Relaxed structures from a DFT study of the step AsH3(g) → AsH2* + H* (at two bonded surface atoms (bare Si and bare Si)) on otherwise H-covered Si(110)

They can include metastable forms, forms that only their symmetry keeps from distorting, and reference structures, such as a clean host or a free molecule. Many lattices were held, and may come from another functional. Learned potentials proposed many of the starting structures, and made any amorphous part.

A slab (1 As, 25 H and 60 Si atoms), relaxed in r2SCAN+rVV10 with the first 24 atoms held:
86
Lattice="11.5311 0 0 0 10.8716 0 0 0 21" pbc="T T F"
H 0 0.499 4.75
H 3.844 0.499 4.75
H 7.687 0.499 4.75
H 1.922 3.578 4.75
H 5.766 3.578 4.75
H 9.609 3.578 4.75
H 0 5.934 4.75
H 3.844 5.934 4.75
H 7.687 5.934 4.75
H 1.922 9.014 4.75
H 5.766 9.014 4.75
H 9.609 9.014 4.75
Si 0 1.359 5.967
Si 3.844 1.359 5.967
Si 7.687 1.359 5.967
Si 1.922 2.718 5.967
Si 5.766 2.718 5.967
Si 9.609 2.718 5.967
Si 0 6.795 5.967
Si 3.844 6.795 5.967
Si 7.687 6.795 5.967
Si 1.922 8.154 5.967
Si 5.766 8.154 5.967
Si 9.609 8.154 5.967
Si 0 -0.001 7.878
Si 3.846 0.001 7.879
Si 7.685 0.001 7.878
Si 1.924 4.079 7.876
Si 5.765 4.075 7.888
Si 9.607 4.078 7.877
Si 0 5.43 7.875
Si 3.845 5.434 7.879
Si 7.686 5.433 7.878
Si 1.923 9.514 7.878
Si 5.766 9.513 7.88
Si 9.608 9.514 7.877
Si 0.001 1.372 9.786
Si 3.848 1.363 9.796
Si 7.684 1.365 9.793
Si 1.926 2.723 9.795
Si 5.766 2.728 9.823
Si 9.607 2.722 9.795
Si -0.001 6.787 9.79
Si 3.845 6.789 9.799
Si 7.686 6.788 9.798
Si 1.919 8.145 9.788
Si 5.766 8.147 9.794
Si 9.611 8.145 9.787
Si 0.002 0.014 11.698
Si 1.922 4.078 11.717
Si 9.608 4.076 11.72
Si -0.001 5.436 11.716
Si 3.84 5.442 11.73
Si 7.689 5.438 11.728
Si 1.911 9.516 11.693
Si 5.768 9.502 11.712
Si 9.621 9.522 11.688
Si 3.841 10.854 11.696
Si 7.691 10.86 11.694
Si 5.762 4.083 11.766
Si 3.839 1.338 13.603
Si 7.685 1.342 13.603
Si 11.53 1.365 13.619
Si 1.926 2.698 13.617
Si 9.6 2.697 13.622
Si 0.003 6.817 13.616
Si 3.828 6.832 13.624
Si 7.718 6.836 13.615
Si 5.771 8.147 13.633
Si 1.913 8.173 13.609
Si 9.629 8.179 13.602
Si 5.76 2.672 13.66
H 0.002 0.483 14.825
H 3.83 0.475 14.825
H 7.691 0.472 14.819
H 1.925 3.567 14.834
H 9.586 3.565 14.84
H 3.775 5.98 14.847
H 7.795 5.987 14.84
H 11.528 5.956 14.837
H 5.772 9.031 14.838
H 1.904 9.05 14.819
H 9.63 9.053 14.815
H 6.034 4.982 15.504
As 5.741 3.547 15.889
H 4.242 3.802 15.86

A slab (1 As, 25 H and 60 Si atoms), relaxed in rev-vdW-DF2 with the first 24 atoms held:
86
Lattice="11.5311 0 0 0 10.8716 0 0 0 21" pbc="T T F"
H 0 0.499 4.75
H 3.844 0.499 4.75
H 7.687 0.499 4.75
H 1.922 3.578 4.75
H 5.766 3.578 4.75
H 9.609 3.578 4.75
H 0 5.934 4.75
H 3.844 5.934 4.75
H 7.687 5.934 4.75
H 1.922 9.014 4.75
H 5.766 9.014 4.75
H 9.609 9.014 4.75
Si 0 1.359 5.967
Si 3.844 1.359 5.967
Si 7.687 1.359 5.967
Si 1.922 2.718 5.967
Si 5.766 2.718 5.967
Si 9.609 2.718 5.967
Si 0 6.795 5.967
Si 3.844 6.795 5.967
Si 7.687 6.795 5.967
Si 1.922 8.154 5.967
Si 5.766 8.154 5.967
Si 9.609 8.154 5.967
Si 0 0.002 7.89
Si 3.846 0.004 7.892
Si 7.685 0.004 7.891
Si 1.925 4.075 7.889
Si 5.765 4.072 7.901
Si 9.607 4.075 7.889
Si 0 5.433 7.887
Si 3.845 5.437 7.891
Si 7.686 5.436 7.891
Si 1.923 9.511 7.891
Si 5.766 9.51 7.892
Si 9.608 9.511 7.89
Si 0.002 1.371 9.809
Si 3.849 1.362 9.819
Si 7.684 1.364 9.817
Si 1.927 2.726 9.819
Si 9.607 2.725 9.82
Si -0.001 6.784 9.814
Si 3.845 6.786 9.824
Si 7.685 6.785 9.823
Si 1.919 8.145 9.812
Si 5.766 8.148 9.818
Si 9.61 8.146 9.811
Si 5.766 2.732 9.85
Si 0.002 0.019 11.731
Si 1.91 9.513 11.726
Si 5.769 9.499 11.746
Si 9.622 9.519 11.721
Si 3.841 10.856 11.729
Si 7.692 10.863 11.728
Si 1.922 4.075 11.753
Si 5.762 4.08 11.807
Si 9.608 4.073 11.756
Si -0.001 5.439 11.752
Si 3.841 5.446 11.768
Si 7.689 5.442 11.766
Si 3.838 1.33 13.653
Si 7.686 1.334 13.655
Si 11.53 1.36 13.67
Si 1.926 2.702 13.669
Si 5.76 2.673 13.716
Si 9.6 2.701 13.674
Si 0.004 6.813 13.669
Si 3.827 6.832 13.677
Si 7.719 6.836 13.668
Si 1.912 8.18 13.661
Si 5.771 8.154 13.686
Si 9.631 8.186 13.654
H 3.827 0.447 14.877
H 7.694 0.445 14.873
H 0.002 0.459 14.878
H 1.925 3.587 14.889
H 9.587 3.588 14.894
H 11.529 5.933 14.893
H 3.772 5.964 14.903
H 7.798 5.97 14.895
H 1.903 9.077 14.872
H 5.772 9.057 14.893
H 9.632 9.079 14.868
H 6.039 4.989 15.576
H 4.23 3.805 15.928
As 5.743 3.542 15.97

A slab (1 As, 25 H and 60 Si atoms), relaxed in PBEsol with the first 24 atoms held:
86
Lattice="11.5311 0 0 0 10.8716 0 0 0 21" pbc="T T F"
H 0 0.499 4.75
H 3.844 0.499 4.75
H 7.687 0.499 4.75
H 1.922 3.578 4.75
H 5.766 3.578 4.75
H 9.609 3.578 4.75
H 0 5.934 4.75
H 3.844 5.934 4.75
H 7.687 5.934 4.75
H 1.922 9.014 4.75
H 5.766 9.014 4.75
H 9.609 9.014 4.75
Si 0 1.359 5.967
Si 3.844 1.359 5.967
Si 7.687 1.359 5.967
Si 1.922 2.718 5.967
Si 5.766 2.718 5.967
Si 9.609 2.718 5.967
Si 0 6.795 5.967
Si 3.844 6.795 5.967
Si 7.687 6.795 5.967
Si 1.922 8.154 5.967
Si 5.766 8.154 5.967
Si 9.609 8.154 5.967
Si 0 -0.001 7.878
Si 3.846 0.001 7.879
Si 7.686 0.002 7.879
Si 1.925 4.078 7.877
Si 5.766 4.074 7.889
Si 9.608 4.077 7.877
Si 0 5.43 7.874
Si 3.845 5.434 7.879
Si 7.686 5.434 7.878
Si 1.923 9.513 7.878
Si 5.766 9.513 7.88
Si 9.608 9.513 7.878
Si 0.001 1.371 9.787
Si 3.848 1.363 9.796
Si 7.684 1.365 9.794
Si 1.926 2.722 9.795
Si 5.766 2.728 9.824
Si 9.607 2.722 9.796
Si -0.001 6.786 9.79
Si 3.845 6.789 9.799
Si 7.686 6.787 9.799
Si 1.919 8.144 9.788
Si 5.766 8.147 9.793
Si 9.611 8.144 9.788
Si 0.002 0.013 11.699
Si 1.922 4.077 11.718
Si 9.609 4.075 11.72
Si 0 5.436 11.716
Si 3.841 5.442 11.729
Si 7.689 5.437 11.728
Si 1.911 9.514 11.693
Si 5.769 9.502 11.71
Si 9.621 9.52 11.69
Si 3.841 10.853 11.695
Si 7.691 10.861 11.696
Si 5.762 4.081 11.768
Si 3.841 1.336 13.602
Si 7.685 1.344 13.605
Si 0 1.364 13.62
Si 1.929 2.698 13.618
Si 9.602 2.696 13.622
Si 0.003 6.815 13.617
Si 3.83 6.83 13.624
Si 7.714 6.834 13.616
Si 5.77 8.147 13.631
Si 1.913 8.17 13.611
Si 9.628 8.177 13.606
Si 5.759 2.675 13.665
H 0.003 0.474 14.837
H 3.829 0.462 14.833
H 7.693 0.465 14.832
H 1.934 3.574 14.847
H 9.59 3.574 14.85
H 11.528 5.944 14.849
H 5.772 9.04 14.847
H 1.904 9.058 14.831
H 9.63 9.06 14.829
H 3.787 5.965 14.858
H 7.778 5.975 14.854
H 6.047 4.988 15.479
H 4.219 3.834 15.816
As 5.725 3.552 15.893
